Relaxed crystal structures

Ti2VIn (Cmcm), relaxed in r2SCAN:
{"group": "Cmcm", "cell": {"a": 6.344, "b": 9.571, "c": 4.652}, "sites": [["Ti", "8g", 0.2509, 0.8985, 0.25], ["V", "4c", 0, 0.6251, 0.25], ["In", "4c", 0, 0.1556, 0.25]]}

Ti6RhGa5 (Immm), relaxed in r2SCAN:
{"group": "Immm", "cell": {"a": 3.937, "b": 7.854, "c": 11.969}, "sites": [["Ti", "4g", 0, 0.2468, 0], ["Ti", "8l", 0, 0.2502, 0.3333], ["Rh", "2b", 0, 0.5, 0.5], ["Ga", "2c", 0.5, 0.5, 0], ["Ga", "4i", 0, 0, 0.1607], ["Ga", "4j", 0.5, 0, 0.3346]]}

Ti6RhGa5 (P4/mmm), relaxed in r2SCAN:
{"group": "P4/mmm", "cell": {"a": 2.822, "c": 23.233}, "sites": [["Rh", "1a", 0, 0, 0], ["Ti", "2h", 0.5, 0.5, 0.0762], ["Ga", "2g", 0, 0, 0.1623], ["Ti", "2h", 0.5, 0.5, 0.247], ["Ga", "2g", 0, 0, 0.3312], ["Ti", "2h", 0.5, 0.5, 0.4156], ["Ga", "1b", 0, 0, 0.5]]}
